Relaxed structures from a DFT study of these cases:
- the reaction Sn(hfac)3* + F* + Hhfac(g) → Sn(hfac)4* + HF(g) at a top Sn atom (originally bonded to 6 F) on SnF4(001)
- the reaction Sn(hfac)4* → Sn vacancy + Sn(hfac)4(g) at a top Sn atom (originally bonded to 6 F) on SnF4(001)
- the reaction Sn* + 4 F* → Sn vacancy + SnF4(g) at a top Sn atom (originally bonded to 6 F) on SnF4(001)
- the reaction Sn* + 4 F* + 4 Hhfac(g) → Sn vacancy + Sn(hfac)4(g) + 4 HF(g) at a top Sn atom (originally bonded to 6 F) on SnF4(001)
- the etch reaction SnF4(s) + 4 Hhfac(g) → Sn(hfac)4(g) + 4 HF(g) of bulk SnF4 (I4/mmm)
- a top Sn atom (originally bonded to 6 F) carrying 3 hfac (the surface has 3 F fewer) on SnF4(001)
- a top Sn atom (originally bonded to 6 F) carrying 4 hfac (the surface has 4 F fewer) on SnF4(001)

They can include metastable forms and reference structures, such as a clean host or a free molecule. Learned potentials proposed many of the starting structures, and made any amorphous part.

A slab (C20F140H4O8Sn30), relaxed in r2SCAN+rVV10 with the first 40 atoms held:
202
Lattice="12.8433 0 0 0.0001 12.8432 0 0 0 30" pbc="T T F"
F 6.421 -0.001 6
F 2.568 1.284 6
F 11.558 2.568 6
F 7.705 3.852 6
F 3.853 5.136 6
F 0 6.421 6
F 8.99 7.705 6
F 5.137 8.99 6
F 1.284 10.274 6
F 10.274 11.558 6
Sn 6.421 -0.001 7.871
F 4.495 0.642 7.851
F 10.916 0.641 7.852
Sn 2.568 1.284 7.872
F 0.641 1.926 7.852
F 7.064 1.926 7.851
Sn 11.558 2.568 7.872
F 3.21 3.21 7.852
F 9.632 3.211 7.852
Sn 7.705 3.852 7.872
F 5.779 4.495 7.852
F 12.201 4.494 7.852
Sn 3.852 5.137 7.872
F 1.926 5.779 7.852
F 8.348 5.779 7.852
Sn -0.001 6.421 7.871
F 4.495 7.063 7.851
F 10.916 7.063 7.852
Sn 8.99 7.705 7.872
F 0.642 8.347 7.852
F 7.063 8.348 7.852
Sn 5.137 8.989 7.872
F 3.21 9.632 7.852
F 9.633 9.632 7.852
Sn 1.284 10.274 7.872
F 5.779 10.916 7.852
F 12.201 10.916 7.852
Sn 10.274 11.558 7.872
F 1.927 12.2 7.852
F 8.348 12.2 7.852
F 9.011 1.249 9.787
F 2.568 1.276 9.762
F 5.098 2.56 9.802
F 11.57 2.566 9.761
F 1.305 3.849 9.814
F 7.696 3.855 9.762
F 3.842 5.138 9.76
F 10.282 5.154 9.778
F 0.012 6.42 9.761
F 6.409 6.431 9.796
F 2.567 7.704 9.832
F 8.987 7.717 9.76
F 5.133 8.996 9.762
F 11.572 8.986 9.838
F 1.295 10.277 9.762
F 7.701 10.289 9.849
F 10.273 11.552 9.763
F 0.002 12.829 9.813
F 6.413 12.834 9.759
F 3.856 11.56 9.856
F 7.056 1.883 11.599
F 9.648 3.216 11.623
F 8.359 5.828 11.643
F 10.905 0.631 11.706
Sn 8.993 1.29 11.678
F 0.651 1.914 11.694
Sn 5.145 2.57 11.691
F 3.209 3.175 11.748
Sn 1.281 3.842 11.702
F 5.706 4.519 11.666
F 12.209 4.525 11.677
Sn 10.276 5.141 11.669
F 1.961 5.754 11.741
Sn 6.423 6.419 11.686
F 4.491 7.043 11.723
F 10.923 7.06 11.705
Sn 2.568 7.696 11.721
F 0.649 8.341 11.731
F 7.029 8.35 11.713
Sn 11.562 8.987 11.729
F 3.224 9.623 11.741
F 9.631 9.613 11.71
Sn 7.715 10.27 11.738
F 12.222 10.903 11.709
Sn 3.851 11.554 11.746
Sn 12.835 12.834 11.701
F 4.512 0.639 11.771
F 5.794 10.95 11.771
F 1.938 12.23 11.753
F 8.309 12.218 11.772
F 7.693 3.953 13.392
F 12.824 0.026 13.581
F 8.9 1.404 13.559
F 5.374 2.531 13.566
F 11.501 2.624 13.605
F 1.197 3.819 13.586
F 10.242 5.145 13.557
F 6.383 6.376 13.58
F 2.619 7.659 13.607
F 11.537 8.958 13.615
F 7.696 10.223 13.619
F 3.902 11.573 13.634
F 0.039 6.482 13.716
F 8.921 7.658 13.688
F 5.121 8.95 13.741
F 1.297 10.268 13.669
F 10.3 11.518 13.662
F 2.656 1.451 13.854
F 3.749 4.747 13.918
Sn 7.603 3.825 15.275
F 10.689 0.775 15.509
Sn 11.444 2.631 15.495
F 9.566 3.432 15.547
F 12.215 4.521 15.507
F 12.15 10.971 15.547
F 1.851 12.332 15.472
F 8.255 5.691 15.605
Sn 0.027 6.465 15.607
F 10.867 6.999 15.608
Sn 8.951 7.678 15.573
F 6.96 8.212 15.633
Sn 4.96 8.626 15.588
F 3.103 9.438 15.559
Sn 1.226 10.386 15.556
Sn 10.131 11.61 15.561
F 8.298 12.092 15.616
Sn 2.369 1.519 15.722
F 0.356 1.626 15.66
F 1.995 5.981 15.702
F 4.446 6.731 15.674
F 0.531 8.445 15.688
F 9.622 9.568 15.686
F 4.129 2.604 15.846
F 5.831 4.565 15.759
Sn 3.668 4.692 15.802
F 5.922 10.727 15.832
F 7.225 2.09 15.868
F 5.841 0.041 16.05
F 1.955 3.509 16.053
F 4.07 11.728 16.381
C 5.384 11.783 16.589
F 11.425 2.761 17.372
F 8.832 7.52 17.443
F 1.403 10.468 17.423
F 10.465 11.726 17.414
F 2.592 1.059 17.531
F 12.777 6.381 17.478
F 4.977 8.874 17.453
F 7.912 3.915 17.681
F 3.844 4.896 17.655
F 11.122 8.933 18.116
C 5.74 11.679 18.077
F 6.044 2.943 18.296
O 6.964 11.468 18.295
H 3.693 12.016 18.564
C 7.256 3.203 18.724
F 12.376 0.588 19.016
C 4.693 11.926 18.956
C 8.05 1.935 19.114
O 7.343 0.907 19.242
H 9.891 3.028 19.198
C 9.41 2.075 19.35
C 10.77 8.62 19.374
O 9.186 10.337 19.402
F 10.891 7.299 19.524
F 7.206 4.064 19.727
F 5.634 7.033 19.683
C 9.351 9.117 19.699
C 10.172 0.991 19.77
C 11.686 1.171 20.001
O 9.791 12.654 20
F 12.033 2.459 20.06
F 11.638 9.217 20.199
Sn 7.879 11.782 20.216
C 8.434 8.246 20.256
C 4.867 12.141 20.317
H 8.703 7.214 20.415
O 6.683 9.839 20.39
C 7.126 8.67 20.488
F 2.518 12.554 20.476
C 6.077 7.593 20.823
O 5.94 12.17 20.978
F 12.037 0.593 21.154
C 3.632 12.412 21.194
F 5.037 8.108 21.468
F 6.602 6.613 21.575
O 7.99 0.631 21.743
F 3.82 0.68 21.913
O 8.541 10.854 21.988
F 3.465 11.388 22.04
C 7.733 0.559 22.964
F 6.322 2.441 23.002
C 8.178 11.059 23.19
F 8.419 2.762 23.442
C 7.395 1.916 23.603
F 7.407 8.876 23.57
C 7.749 12.245 23.75
F 9.499 9.27 23.976
C 8.271 9.789 24.044
H 7.485 12.287 24.793
F 7.136 1.815 24.911
F 7.976 10.012 25.327

A molecule (C20F24H4O8Sn), relaxed in r2SCAN+rVV10:
57
C20F24H4O8Sn
Sn 0.031 -0.041 -0.062
O -0.36 -1.776 -1.332
C 0.19 -2.908 -1.29
C -0.344 -3.857 -2.375
F -1.666 -4.006 -2.247
F -0.097 -3.335 -3.585
F 0.22 -5.068 -2.323
C 1.187 -3.354 -0.43
C 1.745 -2.538 0.545
C 2.858 -3.101 1.444
F 3.966 -2.364 1.313
F 3.163 -4.369 1.145
F 2.473 -3.056 2.724
O 1.47 -1.341 0.831
H 1.551 -4.363 -0.533
O -1.214 -1.42 1.022
C -2.165 -1.238 1.832
C -2.533 -2.518 2.596
F -2.867 -3.484 1.734
F -3.557 -2.333 3.436
F -1.48 -2.938 3.306
C -2.865 -0.067 2.072
C -2.555 1.091 1.365
C -3.33 2.385 1.662
F -4.353 2.187 2.499
F -3.802 2.921 0.538
F -2.495 3.273 2.231
O -1.669 1.241 0.485
H -3.656 -0.055 2.802
O 0.379 0.536 2.032
C 0.552 1.67 2.548
C 0.396 1.661 4.077
F 0.683 2.845 4.627
F -0.876 1.356 4.387
F 1.189 0.739 4.625
C 0.834 2.867 1.898
C 0.966 2.896 0.519
C 1.311 4.215 -0.188
F 0.338 4.535 -1.048
F 2.45 4.078 -0.878
F 1.462 5.228 0.671
O 0.844 1.935 -0.292
H 0.959 3.772 2.468
O 1.755 -0.147 -1.402
C 1.807 0.148 -2.625
C 3.2 -0.098 -3.226
F 4.12 0.606 -2.56
F 3.509 -1.398 -3.117
F 3.271 0.238 -4.518
C 0.789 0.621 -3.445
C -0.503 0.826 -2.979
C -1.577 1.338 -3.953
F -2.587 0.465 -4.016
F -1.1 1.515 -5.191
F -2.059 2.508 -3.522
O -0.965 0.653 -1.819
H 1.006 0.824 -4.481

A molecule (C20F24H4O8Sn), relaxed in r2SCAN+rVV10:
57
C20F24H4O8Sn
Sn -0.012 -0.02 -0.002
O 0.097 -2.184 -0.004
C -0.845 -3.01 -0.142
C -0.343 -4.464 -0.149
F 0.503 -4.635 -1.176
F -1.336 -5.35 -0.278
F 0.313 -4.731 0.982
C -2.204 -2.765 -0.296
C -2.731 -1.48 -0.345
C -4.253 -1.3 -0.465
F -4.903 -2.465 -0.556
F -4.709 -0.653 0.618
F -4.549 -0.57 -1.543
O -2.127 -0.375 -0.287
H -2.876 -3.603 -0.381
O 2.034 -0.586 -0.432
C 2.529 -0.937 -1.536
C 4.054 -1.119 -1.454
F 4.62 0.061 -1.156
F 4.368 -1.987 -0.491
F 4.583 -1.554 -2.602
C 1.89 -1.14 -2.753
C 0.524 -0.944 -2.922
C -0.11 -1.245 -4.29
F -1.026 -2.215 -4.151
F -0.722 -0.157 -4.763
F 0.787 -1.649 -5.195
O -0.327 -0.55 -2.08
H 2.476 -1.462 -3.598
O -0.67 -0.725 1.937
C -1.361 -0.114 2.796
C -1.671 -0.994 4.019
F -0.539 -1.437 4.569
F -2.392 -2.055 3.628
F -2.367 -0.343 4.957
C -1.86 1.182 2.752
C -1.671 2.019 1.659
C -2.214 3.456 1.715
F -2.871 3.714 2.851
F -3.043 3.678 0.693
F -1.192 4.319 1.621
O -1.077 1.779 0.574
H -2.418 1.551 3.597
O 0.718 1.611 -1.226
C 1.55 2.507 -0.918
C 1.877 3.424 -2.107
F 2.722 4.408 -1.781
F 0.762 3.973 -2.592
F 2.444 2.696 -3.081
C 2.181 2.728 0.3
C 1.979 1.911 1.406
C 2.673 2.264 2.732
F 3.467 3.334 2.628
F 3.408 1.236 3.159
F 1.741 2.527 3.661
O 1.265 0.878 1.505
H 2.853 3.566 0.39
